Relaxed point defects in PdSe (P42/mbc)

Each is one defect in a periodic cell, named by the atoms that it adds and removes. Nearby atoms may have rearranged, and its site needn't be the most stable one. Unless it was free, the lattice is the bulk crystal's, which may come from another functional.

One interstitial Ag atom (AgPd48Se48, charge +3), loosely relaxed in r2SCAN:
97
Lattice="0 11.6877 -7.0566 11.6877 0 -7.0566 -11.6877 0 -7.0566" pbc="T T T"
Pd -1.679 8.611 -17.753
Pd 1.452 11.214 -17.639
Se -2.192 10.474 -16.315
Pd 1.39 7.161 -16.124
Pd -4.6 10.38 -15.993
Se 1.123 4.735 -15.882
Se -1.164 7.098 -15.927
Se -7.036 10.576 -15.897
Se 4.729 10.577 -15.898
Pd -1.321 4.628 -15.776
Se 1.436 9.572 -15.774
Pd 7.155 10.409 -15.828
Se -4.62 7.936 -15.741
Pd 0.515 1.584 -14.112
Pd 2.71 4.215 -14.114
Pd -6.392 7.368 -14.117
Pd 5.327 7.374 -14.118
Pd -2.807 7.557 -14.115
Pd -0.099 8.557 -14.108
Pd -8.561 10.001 -14.113
Pd 3.2 10.025 -14.114
Ag -1.141 11.049 -14.111
Se -1.29 2.189 -12.565
Se 4.555 3.77 -12.526
Se -4.619 7.932 -12.495
Se 7.137 7.933 -12.543
Se -10.402 9.643 -12.501
Pd -1.323 4.627 -12.447
Se 1.121 4.734 -12.351
Se 1.446 9.564 -12.44
Pd 7.159 10.399 -12.397
Se -1.169 7.099 -12.3
Se 9.614 10.477 -12.271
Se -7.03 10.574 -12.336
Se 4.735 10.574 -12.338
Se 2.048 1.312 -12.174
Se -3.781 4.592 -12.18
Se -7.904 7.113 -12.167
Pd -4.591 10.378 -12.248
Se 3.843 7.085 -12.147
Pd 1.394 7.154 -12.108
Se -2.186 10.469 -11.905
Pd -1.567 0.622 -10.693
Pd -4.167 2.73 -10.583
Pd 7.523 2.73 -10.58
Pd 1.633 3.149 -10.591
Pd -7.324 5.292 -10.599
Pd 4.368 5.291 -10.571
Pd -4.33 6.384 -10.577
Pd 7.353 6.382 -10.597
Pd -7.497 8.964 -10.581
Pd 4.188 8.965 -10.595
Pd 1.466 11.211 -10.586
Pd -1.674 8.611 -10.469
Se -9.645 1.32 -8.998
Se 2.05 1.32 -8.992
Se -3.779 4.578 -8.987
Se 7.908 4.598 -8.987
Se -7.848 7.091 -9.027
Se 3.786 7.114 -9.007
Pd 1.332 7.178 -8.878
Se -2.078 10.482 -8.897
Se -4.746 1.139 -8.837
Se 6.957 1.168 -8.803
Pd -7.198 1.325 -8.838
Pd 4.51 1.334 -8.83
Pd -1.327 4.558 -8.781
Se 1.124 4.733 -8.826
Se -1.108 6.983 -8.787
Se -1.315 2.106 -8.671
Se 1.286 9.644 -8.665
Se 10.393 2.195 -8.599
Se -7.134 3.776 -8.64
Se 4.556 3.772 -8.634
Se -4.551 7.94 -8.639
Pd -3.137 1.632 -7.057
Pd 0.521 1.64 -7.057
Pd 8.523 1.778 -7.052
Pd 2.703 4.202 -7.06
Pd -5.325 4.333 -7.055
Pd 6.357 4.336 -7.055
Pd -2.698 7.541 -7.061
Pd -0.477 10.224 -7.057
Se 4.554 3.768 -5.476
Se -1.316 2.104 -5.444
Se -4.74 1.138 -5.268
Se 6.96 1.162 -5.295
Pd -7.191 1.318 -5.276
Pd 4.514 1.329 -5.288
Pd -1.33 4.558 -5.336
Se 1.12 4.733 -5.298
Se -1.111 6.988 -5.327
Pd 1.329 7.177 -5.25
Se 2.054 1.316 -5.123
Se -3.78 4.574 -5.125
Pd 1.637 3.154 -3.529
Pd -1.574 0.628 -3.418

One interstitial Ag atom (AgPd48Se48, charge -1), loosely relaxed in r2SCAN:
97
Lattice="0 11.6877 -7.0566 11.6877 0 -7.0566 -11.6877 0 -7.0566" pbc="T T T"
Pd -1.671 8.528 -17.638
Pd 1.518 11.161 -17.635
Se -2.059 10.441 -16.096
Se 3.76 7.146 -16.034
Pd -4.563 10.393 -16.04
Se 1.116 4.731 -15.858
Pd 7.152 10.375 -15.885
Se -6.996 10.584 -15.885
Se 4.71 10.572 -15.867
Pd -1.325 4.55 -15.826
Se -1.138 6.99 -15.845
Pd 1.308 7.179 -15.842
Se -4.572 7.952 -15.694
Se 1.286 9.634 -15.681
Pd 0.518 1.55 -14.099
Pd 2.684 4.183 -14.094
Pd -6.378 7.408 -14.097
Pd 5.306 7.382 -14.096
Pd -2.719 7.556 -14.098
Pd -8.559 10.045 -14.096
Pd 3.14 10.033 -14.097
Pd -0.537 10.175 -14.102
Se -1.284 2.097 -12.523
Se 4.526 3.792 -12.481
Se 7.117 7.916 -12.504
Se -4.571 7.956 -12.505
Se -10.41 9.621 -12.517
Se 1.282 9.637 -12.509
Pd -1.331 4.555 -12.368
Se 1.112 4.737 -12.336
Se -1.145 6.997 -12.342
Pd 1.301 7.183 -12.345
Pd 7.158 10.369 -12.315
Se -7.001 10.586 -12.305
Se 4.713 10.568 -12.33
Se 2.044 1.294 -12.164
Se -3.788 4.574 -12.18
Se 3.757 7.149 -12.157
Se -7.926 7.152 -12.166
Pd -4.571 10.402 -12.167
Se 9.612 10.383 -12.174
Se 7.885 4.577 -12.112
Se -2.072 10.45 -12.108
Pd -1.451 0.52 -10.632
Pd -4.175 2.717 -10.585
Pd 1.656 3.15 -10.582
Pd -7.386 5.341 -10.573
Pd 4.305 5.347 -10.561
Pd -4.349 6.394 -10.606
Pd -1.68 8.543 -10.555
Pd -7.532 8.996 -10.562
Pd 4.155 9 -10.572
Pd 1.523 11.165 -10.557
Pd 7.513 2.716 -10.536
Pd 7.342 6.394 -10.534
Se -9.633 1.297 -8.973
Se 2.104 1.297 -9.015
Se -3.803 4.588 -9.017
Se 3.76 7.156 -8.97
Se -2.081 10.395 -8.962
Pd -7.181 1.328 -8.864
Se 7.902 4.584 -8.945
Se 6.986 1.13 -8.794
Se -4.733 1.164 -8.793
Pd 4.543 1.332 -8.842
Pd -1.298 4.514 -8.848
Se 1.137 4.73 -8.81
Se -1.142 6.963 -8.798
Pd 1.307 7.172 -8.775
Se -1.109 2.036 -8.714
Se 10.403 2.096 -8.62
Se -7.159 3.792 -8.643
Se 4.549 3.791 -8.631
Se -4.575 7.922 -8.637
Se 1.279 9.627 -8.62
Pd -3.041 0.083 -7.055
Pd 0.641 1.543 -7.042
Pd 8.562 1.669 -7.037
Ag -3.09 2.802 -7.038
Pd 2.693 4.166 -7.038
Pd 6.345 4.34 -7.034
Pd -5.382 4.408 -7.037
Pd -2.722 7.509 -7.041
Pd -0.54 10.151 -7.043
Se -1.118 2.022 -5.379
Se 4.548 3.781 -5.441
Se 6.993 1.128 -5.27
Se -4.75 1.179 -5.274
Se 1.134 4.723 -5.273
Se -1.143 6.953 -5.288
Pd 1.305 7.165 -5.308
Pd -7.191 1.328 -5.197
Pd 4.55 1.324 -5.237
Pd -1.298 4.501 -5.242
Se 2.109 1.296 -5.071
Pd -1.455 0.522 -3.456
Pd 1.663 3.149 -3.499

One interstitial Ag atom (AgPd48Se48, atomic moments summing to 0.9 μB), relaxed in r2SCAN:
97
Lattice="0 11.6877 -7.0566 11.6877 0 -7.0566 -11.6877 0 -7.0566" pbc="T T T"
Pd -1.693 8.549 -17.621
Pd 1.53 11.167 -17.632
Pd -4.582 10.358 -16.063
Se -2.071 10.468 -16.057
Se 3.756 7.139 -16.032
Pd -1.329 4.547 -15.851
Se 1.113 4.734 -15.862
Pd 1.301 7.18 -15.855
Pd 7.154 10.376 -15.898
Se -7.012 10.568 -15.896
Se 4.711 10.574 -15.869
Se -1.146 6.99 -15.848
Se -4.585 7.927 -15.692
Se 1.284 9.637 -15.68
Pd 0.528 1.552 -14.098
Pd 2.684 4.185 -14.099
Pd -6.397 7.393 -14.1
Pd 5.303 7.386 -14.1
Pd -2.729 7.54 -14.097
Pd -8.559 10.02 -14.099
Pd 3.143 10.033 -14.099
Pd -0.528 10.194 -14.093
Se -1.274 2.091 -12.519
Se 4.531 3.78 -12.498
Se -4.584 7.921 -12.508
Se 7.112 7.919 -12.505
Se -10.413 9.63 -12.514
Se 1.287 9.635 -12.511
Pd -1.327 4.546 -12.336
Se 1.114 4.735 -12.338
Se -1.149 6.992 -12.339
Pd 1.3 7.18 -12.349
Pd 7.159 10.371 -12.296
Se -7.01 10.565 -12.306
Se 4.715 10.569 -12.334
Se 2.061 1.295 -12.164
Se -3.785 4.566 -12.172
Se -7.933 7.146 -12.157
Se 3.755 7.136 -12.166
Se 9.61 10.393 -12.164
Pd -4.582 10.347 -12.121
Se -2.07 10.467 -12.133
Pd -1.453 0.526 -10.62
Pd -4.151 2.716 -10.576
Pd 1.673 3.154 -10.584
Pd -7.377 5.335 -10.57
Pd 4.309 5.334 -10.568
Pd -4.357 6.381 -10.598
Pd -1.698 8.554 -10.567
Pd -7.549 8.993 -10.556
Pd 4.136 8.992 -10.585
Pd 1.531 11.167 -10.562
Pd 7.532 2.715 -10.548
Pd 7.328 6.386 -10.544
Se -9.629 1.297 -8.977
Se 2.117 1.302 -9.011
Se -3.792 4.582 -9.014
Se 7.899 4.576 -8.959
Se 3.754 7.148 -8.985
Se -2.082 10.4 -8.967
Pd -1.286 4.535 -8.891
Se -4.743 1.12 -8.832
Se 6.995 1.132 -8.795
Pd -7.185 1.319 -8.83
Pd 4.551 1.334 -8.832
Se 1.146 4.743 -8.822
Se -1.147 6.982 -8.807
Pd 1.303 7.184 -8.808
Se -1.081 2.062 -8.731
Se 10.41 2.093 -8.618
Se -7.155 3.785 -8.637
Se 4.551 3.789 -8.626
Se -4.577 7.922 -8.64
Se 1.273 9.633 -8.623
Pd -3.254 0.163 -7.03
Pd 0.654 1.557 -7.041
Pd 8.572 1.662 -7.035
Ag -2.989 2.859 -7.034
Pd 2.693 4.177 -7.039
Pd 6.356 4.326 -7.036
Pd -5.366 4.384 -7.039
Pd -2.727 7.515 -7.04
Pd -0.542 10.158 -7.04
Se -1.084 2.056 -5.355
Se 4.552 3.781 -5.445
Se 7.001 1.129 -5.267
Pd -7.18 1.314 -5.252
Se 1.143 4.741 -5.263
Se -1.148 6.982 -5.271
Pd 1.302 7.18 -5.283
Se -4.742 1.112 -5.228
Pd 4.557 1.325 -5.247
Pd -1.286 4.53 -5.189
Se 2.122 1.298 -5.073
Se -3.795 4.575 -5.06
Pd -1.46 0.528 -3.459
Pd 1.675 3.153 -3.5

One interstitial Ag atom (AgPd48Se48, charge +2, atomic moments summing to 0.8 μB), loosely relaxed in r2SCAN:
97
Lattice="0 11.6877 -7.0566 11.6877 0 -7.0566 -11.6877 0 -7.0566" pbc="T T T"
Pd -1.691 8.532 -17.662
Pd 1.518 11.088 -17.695
Se 3.774 7.143 -16.064
Se -2.121 10.387 -16.083
Pd -1.311 4.549 -15.918
Se 1.137 4.702 -15.864
Se -1.115 6.981 -15.885
Pd 1.326 7.149 -15.873
Pd -4.569 10.384 -15.869
Pd 7.156 10.371 -15.922
Se -7.017 10.594 -15.885
Se 4.708 10.56 -15.904
Se -4.556 7.934 -15.698
Se 1.259 9.61 -15.73
Pd 0.437 1.507 -14.219
Pd 3.097 10.058 -14.151
Pd -0.543 10.192 -14.154
Pd 2.703 4.164 -14.081
Pd -6.367 7.402 -14.114
Pd 5.326 7.375 -14.138
Pd -2.694 7.509 -14.115
Pd -8.607 10.088 -14.101
Se 2.162 0.857 -12.559
Se -1.423 2.056 -12.644
Se 7.121 7.93 -12.555
Se 1.259 9.626 -12.568
Se 4.559 3.798 -12.511
Se -4.542 7.919 -12.533
Se -10.459 9.544 -12.539
Se -1.1 6.958 -12.365
Pd 1.329 7.169 -12.422
Pd -4.492 10.372 -12.361
Pd 7.116 10.379 -12.399
Se -6.928 10.554 -12.362
Se 4.672 10.579 -12.383
Pd -1.29 4.525 -12.313
Se 1.198 4.719 -12.244
Se -7.912 7.133 -12.187
Se 3.78 7.17 -12.208
Se -2.047 10.394 -12.198
Se 9.557 10.366 -12.206
Se -3.741 4.579 -12.149
Ag 0.514 2.238 -10.996
Pd -1.651 0.504 -10.635
Pd -4.192 2.716 -10.603
Pd 7.515 2.758 -10.606
Pd -7.374 5.334 -10.585
Pd 4.422 5.404 -10.589
Pd -4.322 6.385 -10.588
Pd 7.372 6.406 -10.599
Pd -1.643 8.548 -10.614
Pd -7.514 8.986 -10.608
Pd 4.154 9.02 -10.601
Pd 1.482 11.164 -10.625
Pd 2.629 3.386 -10.007
Se -9.664 1.293 -9.054
Se 2.057 1.163 -8.95
Se -3.793 4.565 -9.009
Se 7.94 4.608 -9.014
Se 3.783 7.189 -8.993
Se -2.079 10.402 -9.035
Se 6.936 1.118 -8.916
Pd -7.199 1.348 -8.852
Pd 4.513 1.325 -8.897
Pd -1.327 4.508 -8.924
Se -4.766 1.139 -8.841
Se 1.11 4.776 -8.756
Se -1.137 6.965 -8.847
Pd 1.32 7.184 -8.843
Se -1.335 2.054 -8.684
Se 10.328 2.099 -8.721
Se -4.554 7.924 -8.66
Se 1.255 9.638 -8.658
Se -7.146 3.798 -8.639
Se 4.706 3.829 -8.648
Pd 0.466 1.488 -7.064
Pd -3.188 1.675 -7.081
Pd 8.433 1.687 -7.149
Pd 2.759 4.187 -7.068
Pd -5.32 4.338 -7.059
Pd -2.709 7.505 -7.073
Pd -0.57 10.136 -7.076
Pd 6.445 4.374 -7.021
Se -1.327 2.07 -5.506
Se 4.593 3.788 -5.459
Se -4.697 1.141 -5.276
Se 6.917 1.142 -5.327
Pd 4.489 1.328 -5.327
Pd -1.312 4.516 -5.308
Se 1.141 4.697 -5.315
Se -1.13 6.955 -5.307
Pd 1.316 7.129 -5.319
Pd -7.129 1.33 -5.245
Se 2.027 1.289 -5.139
Se -3.766 4.596 -5.133
Pd -1.532 0.525 -3.568
Pd 1.655 3.133 -3.55

One interstitial Cu atom (CuPd48Se48, charge +3), loosely relaxed in r2SCAN:
97
Lattice="0 11.6877 -7.0566 11.6877 0 -7.0566 -11.6877 0 -7.0566" pbc="T T T"
Pd -1.679 8.519 -17.651
Pd 1.53 11.142 -17.648
Se 3.756 7.172 -16.08
Se -2.049 10.37 -16.05
Pd -1.32 4.508 -15.872
Se 1.123 4.714 -15.903
Se -1.128 6.955 -15.885
Pd 1.314 7.165 -15.887
Pd -4.505 10.382 -15.855
Pd 7.175 10.409 -15.872
Se -6.956 10.609 -15.86
Se 4.728 10.596 -15.903
Se -4.57 7.92 -15.715
Se 1.308 9.613 -15.706
Pd 0.573 1.482 -14.118
Pd 2.716 4.2 -14.148
Pd -6.391 7.336 -14.147
Pd -2.717 7.466 -14.131
Pd 5.285 7.475 -14.128
Pd -8.555 10.026 -14.119
Pd 3.164 10.038 -14.124
Pd -0.49 10.141 -14.117
Se -4.574 7.819 -12.574
Se -1.228 2.03 -12.511
Se 4.501 3.808 -12.477
Se 7.103 7.954 -12.526
Se -10.405 9.599 -12.531
Se 1.312 9.609 -12.531
Pd -1.309 4.49 -12.357
Se 1.134 4.702 -12.367
Se -1.129 6.936 -12.363
Pd 1.319 7.157 -12.37
Pd -4.479 10.219 -12.382
Se -6.938 10.529 -12.382
Se 4.737 10.601 -12.36
Pd 7.181 10.396 -12.344
Se 2.096 1.252 -12.168
Se -3.768 4.548 -12.175
Se -7.944 7.162 -12.209
Se 3.764 7.188 -12.167
Se -2.012 10.315 -12.166
Se 9.632 10.386 -12.169
Pd -1.475 0.485 -10.577
Pd -4.168 2.725 -10.559
Pd 1.671 3.111 -10.6
Pd -7.379 5.372 -10.634
Pd 4.343 5.389 -10.577
Pd -4.343 6.367 -10.61
Pd 7.313 6.386 -10.595
Pd -1.656 8.488 -10.572
Pd -7.513 9.005 -10.608
Pd 4.168 9.047 -10.581
Pd 1.557 11.149 -10.583
Pd 7.554 2.749 -10.528
Se -9.579 1.277 -8.998
Se 2.082 1.269 -9.008
Se -3.794 4.599 -9.021
Se 7.911 4.611 -8.988
Se 3.739 7.181 -9.009
Se -2.062 10.366 -8.989
Se -4.657 1.149 -8.768
Se 6.989 1.182 -8.755
Pd -7.114 1.386 -8.775
Pd 4.533 1.363 -8.847
Pd -1.339 4.482 -8.754
Se 1.111 4.694 -8.839
Se -1.15 6.93 -8.788
Pd 1.294 7.148 -8.809
Se 4.554 3.825 -8.651
Se -7.162 3.855 -8.722
Se -4.572 7.954 -8.669
Se -1.243 2.021 -8.634
Se 10.443 2.035 -8.645
Se 1.281 9.61 -8.64
Pd -5.47 4.816 -7.223
Pd 2.682 4.155 -7.07
Pd 6.361 4.363 -7.058
Pd -2.742 7.515 -7.056
Pd -0.521 10.17 -7.055
Pd -3.04 1.547 -6.984
Pd 0.564 1.462 -7.049
Pd 8.609 1.667 -7.027
Cu -5.213 2.686 -6.211
Se 4.552 3.804 -5.485
Se -1.2 2.016 -5.427
Se 7.004 1.155 -5.272
Pd 4.554 1.35 -5.292
Pd -1.341 4.48 -5.334
Se 1.111 4.694 -5.3
Se -1.155 6.942 -5.308
Pd 1.29 7.142 -5.323
Pd -7.122 1.286 -5.17
Se -3.803 4.632 -5.191
Se 2.109 1.27 -5.117
Se -4.531 0.919 -5.038
Pd -1.46 0.46 -3.511
Pd 1.674 3.115 -3.532

One interstitial Cu atom (CuPd96Se96, charge +1), relaxed in r2SCAN:
193
Lattice="-11.6877 -11.6877 0 11.6877 -11.6877 0 0 -11.6877 14.1131" pbc="T T T"
Pd -2.702 -15.879 0
Pd -8.553 -13.328 -0.001
Pd -0.522 -13.218 0.001
Pd -3.077 -10.085 0.002
Pd 8.55 -10.022 0.001
Cu -5.768 -9.683 0
Pd 2.701 -7.498 0
Pd 6.368 -7.361 0.001
Pd -5.363 -7.202 0.002
Pd -2.703 -4.17 0
Pd -0.526 -1.519 0.001
Se -1.288 -21.302 1.58
Se 4.523 -19.601 1.614
Se -4.557 -15.479 1.58
Se 7.134 -15.445 1.586
Se -10.401 -13.755 1.583
Se 1.293 -13.759 1.583
Se -1.267 -9.615 1.595
Se 4.552 -7.909 1.581
Pd -1.321 -18.847 1.76
Se 1.122 -18.659 1.762
Se -1.126 -16.404 1.766
Pd 1.32 -16.213 1.756
Pd -4.521 -13.044 1.785
Pd 7.161 -12.992 1.761
Se -6.975 -12.831 1.786
Se 4.717 -12.806 1.763
Se 6.971 -10.549 1.762
Pd 4.525 -10.363 1.765
Pd -1.326 -7.15 1.753
Se 1.12 -6.968 1.76
Se -1.127 -4.708 1.762
Pd 1.317 -4.523 1.755
Se -3.776 -18.816 1.947
Se -7.919 -16.247 1.938
Se 3.775 -16.232 1.943
Se -2.061 -12.993 1.948
Se 9.617 -12.97 1.943
Se -4.654 -10.601 1.86
Se 2.072 -10.399 1.943
Se 2.037 -22.096 1.976
Pd -7.187 -10.392 1.986
Se -3.782 -7.094 1.954
Pd 1.499 -23.909 3.543
Pd -1.519 -22.844 3.526
Pd -4.182 -20.664 3.528
Pd 1.642 -20.235 3.534
Pd -7.368 -18.058 3.524
Pd 4.323 -18.039 3.541
Pd -4.325 -17.004 3.535
Pd 7.369 -16.977 3.541
Pd -1.654 -14.831 3.535
Pd 10.024 -14.821 3.528
Pd -7.508 -14.408 3.53
Pd 4.184 -14.381 3.527
Pd 1.522 -12.213 3.527
Pd -1.512 -11.167 3.529
Pd 1.655 -8.547 3.521
Pd -4.181 -8.94 3.553
Se -2.067 -24.657 5.11
Se 2.059 -22.087 5.119
Se -3.773 -18.817 5.116
Se 7.912 -18.787 5.13
Se -7.915 -16.251 5.117
Se 3.774 -16.225 5.115
Se -2.068 -12.975 5.113
Se 2.071 -10.395 5.106
Se -4.717 -22.238 5.289
Pd 4.52 -22.053 5.256
Pd -1.318 -18.845 5.298
Se 1.127 -18.651 5.297
Se -1.125 -16.401 5.301
Se 10.561 -16.396 5.295
Pd -10.368 -16.216 5.295
Pd 1.321 -16.207 5.296
Pd -4.522 -12.993 5.29
Pd 7.166 -12.992 5.288
Se -6.972 -12.815 5.286
Se 4.719 -12.808 5.293
Se -4.719 -10.542 5.302
Pd 4.526 -10.366 5.282
Pd -1.32 -7.154 5.292
Se 1.124 -6.971 5.286
Se 1.288 -25.451 5.481
Se -1.287 -21.301 5.474
Se -7.135 -19.602 5.468
Se 4.549 -19.594 5.477
Se -4.554 -15.452 5.471
Se 7.132 -15.441 5.48
Se 1.288 -13.751 5.473
Se -1.294 -9.612 5.471
Pd -8.989 -19.194 7.049
Pd 0.523 -10.164 7.045
Pd 3.139 -25.026 7.057
Pd -0.527 -24.892 7.058
Pd 0.524 -21.851 7.062
Pd -3.14 -21.703 7.052
Pd 2.699 -19.193 7.062
Pd -5.323 -19.046 7.051
Pd 6.364 -19.049 7.063
Pd -6.368 -16.001 7.054
Pd 5.319 -16.002 7.056
Pd -2.706 -15.859 7.057
Pd 8.982 -15.858 7.056
Pd 3.139 -13.339 7.054
Pd -0.527 -13.205 7.058
Pd -3.141 -10.016 7.063
Se 1.288 -25.44 8.64
Se -1.292 -21.301 8.641
Se -7.14 -19.593 8.633
Se 4.55 -19.601 8.644
Se 7.131 -15.45 8.642
Se -4.558 -15.441 8.635
Se 1.288 -13.764 8.633
Se -1.288 -9.615 8.637
Se -1.128 -28.092 8.815
Pd 1.317 -27.896 8.814
Pd -4.525 -24.68 8.825
Se 4.717 -24.493 8.82
Se -4.719 -22.228 8.811
Se 6.969 -22.236 8.825
Pd 4.523 -22.052 8.831
Pd -1.324 -18.842 8.821
Pd 10.365 -18.847 8.814
Se -10.565 -18.654 8.81
Se 1.121 -18.661 8.823
Se -1.129 -16.398 8.821
Pd 1.316 -16.217 8.815
Pd -4.525 -12.991 8.826
Se 4.714 -12.812 8.826
Pd -7.169 -22.051 8.853
Se -2.071 -24.664 8.999
Se 2.068 -22.085 9.007
Se -3.778 -18.787 8.99
Se 7.91 -18.816 9.003
Se 3.77 -16.251 8.989
Se -7.916 -16.226 8.991
Se -2.07 -12.971 9.001
Se 2.057 -10.401 8.992
Pd -1.655 -26.519 10.581
Pd 4.185 -26.07 10.582
Pd 1.523 -23.901 10.588
Pd -1.513 -22.853 10.581
Pd 7.505 -20.663 10.589
Pd -4.179 -20.628 10.564
Pd -10.044 -20.236 10.572
Pd 1.656 -20.235 10.587
Pd 4.32 -18.058 10.581
Pd -7.361 -18.04 10.565
Pd -4.319 -16.978 10.58
Pd 7.364 -17.003 10.584
Pd -1.664 -14.822 10.587
Pd 4.18 -14.408 10.577
Pd 1.5 -12.22 10.572
Pd -1.519 -11.157 10.583
Se -9.647 -22.093 12.137
Pd -7.184 -22.08 12.126
Se 3.778 -27.922 12.162
Se -2.057 -24.679 12.163
Se 2.076 -22.085 12.17
Se -3.78 -18.782 12.167
Se 7.915 -18.816 12.172
Se 3.771 -16.247 12.166
Se -2.068 -12.968 12.168
Se 1.125 -30.345 12.343
Se -1.123 -28.09 12.349
Pd -4.518 -24.73 12.327
Se -6.974 -24.521 12.326
Se 4.719 -24.496 12.349
Se -4.654 -22.289 12.254
Pd 4.529 -22.052 12.349
Se 1.123 -18.655 12.349
Pd -1.317 -30.535 12.352
Pd 1.323 -27.9 12.353
Pd 7.164 -24.681 12.354
Se 6.973 -22.239 12.351
Pd -1.323 -18.836 12.363
Se -1.125 -16.394 12.354
Pd 1.32 -16.21 12.354
Se -4.554 -27.166 12.532
Se 1.294 -25.445 12.53
Se -1.269 -21.3 12.519
Se 10.4 -21.302 12.532
Se -7.16 -19.602 12.499
Se 4.554 -19.598 12.531
Se -4.551 -15.445 12.529
Se 1.288 -13.754 12.529
Pd 0.532 -33.545 14.111
Pd 2.684 -30.902 14.111
Pd -6.374 -27.696 14.11
Pd 5.32 -27.68 14.112
Pd 3.143 -25.031 14.111
Pd 0.536 -21.855 14.111

One interstitial N atom (NPd48Se48, charge -1), loosely relaxed in r2SCAN:
97
Lattice="0 11.6877 -7.0566 11.6877 0 -7.0566 -11.6877 0 -7.0566" pbc="T T T"
Pd -1.663 8.541 -17.65
Pd 1.441 11.078 -17.616
Se -2.07 10.39 -16.057
Se 3.78 7.105 -16.023
Pd -1.325 4.518 -15.927
Se 1.125 4.709 -15.902
Se -1.122 6.959 -15.893
Pd 1.321 7.142 -15.866
Pd -4.53 10.377 -15.878
Pd 7.133 10.372 -15.878
Se -6.977 10.578 -15.871
Se 4.685 10.562 -15.881
Se -4.558 7.924 -15.696
Se 1.279 9.575 -15.664
Pd 0.428 1.462 -14.139
Pd 2.58 3.921 -14.147
Pd -6.369 7.391 -14.095
Pd 5.349 7.361 -14.109
Pd -2.695 7.503 -14.125
Pd -8.561 9.995 -14.114
Pd 3.127 10.002 -14.103
Pd -0.534 10.139 -14.105
N 3.73 3.116 -12.719
Se -1.361 2.054 -12.551
Se -4.54 7.912 -12.539
Se 7.161 7.929 -12.532
Se -10.421 9.575 -12.532
Se 1.276 9.58 -12.514
Se 1.085 4.652 -12.372
Se -1.129 6.953 -12.353
Pd 1.312 7.114 -12.374
Pd -4.545 10.366 -12.382
Pd 7.16 10.377 -12.367
Se 4.713 10.565 -12.363
Pd -1.347 4.508 -12.343
Se -6.985 10.489 -12.347
Se 1.864 1.143 -12.173
Se 5.187 3.973 -12.16
Se -3.794 4.558 -12.191
Se 3.781 7.165 -12.187
Se -2.091 10.406 -12.19
Se 9.604 10.392 -12.178
Se -7.893 7.104 -12.147
Pd -1.556 0.519 -10.595
Pd -4.197 2.707 -10.619
Pd 7.446 2.714 -10.646
Pd 1.651 3.079 -10.607
Pd -7.373 5.293 -10.555
Pd -4.308 6.371 -10.61
Pd 7.414 6.389 -10.581
Pd -1.684 8.55 -10.606
Pd -7.514 8.946 -10.568
Pd 4.161 9.02 -10.584
Pd 1.518 11.146 -10.591
Pd 4.422 5.513 -10.506
Se -3.748 4.556 -9.054
Se -9.639 1.273 -8.994
Se 2.034 1.251 -8.999
Se 7.906 4.542 -9.013
Se -2.096 10.399 -9.012
Se 6.929 1.136 -8.876
Pd -1.299 4.512 -8.877
Se 1.156 4.706 -8.864
Se -1.139 6.957 -8.855
Se 3.727 7.235 -8.932
Se -4.721 1.138 -8.839
Pd -7.162 1.333 -8.785
Pd 4.495 1.333 -8.808
Pd 1.292 7.177 -8.836
Se -1.304 2.063 -8.657
Se 10.358 2.073 -8.696
Se -4.543 7.915 -8.652
Se -7.117 3.797 -8.572
Se 4.563 3.815 -8.649
Se 1.26 9.627 -8.643
Pd 0.499 1.506 -7.065
Pd -3.159 1.654 -7.074
Pd 8.502 1.674 -7.106
Pd 2.727 4.185 -7.077
Pd 6.356 4.326 -7.06
Pd -5.216 4.489 -7.056
Pd -2.683 7.518 -7.071
Pd -0.549 10.156 -7.066
Pd -7.442 1.167 -5.528
Se -1.303 2.061 -5.48
Se 4.553 3.769 -5.468
Se -4.832 1.12 -5.386
Se 6.944 1.132 -5.326
Pd 4.506 1.316 -5.339
Pd -1.241 4.524 -5.301
Se 1.181 4.698 -5.305
Se -1.096 6.971 -5.309
Pd 1.343 7.139 -5.291
Se 2.055 1.268 -5.13
Se -3.635 4.613 -5.118
Pd -1.544 0.521 -3.547
Pd 1.678 3.121 -3.539
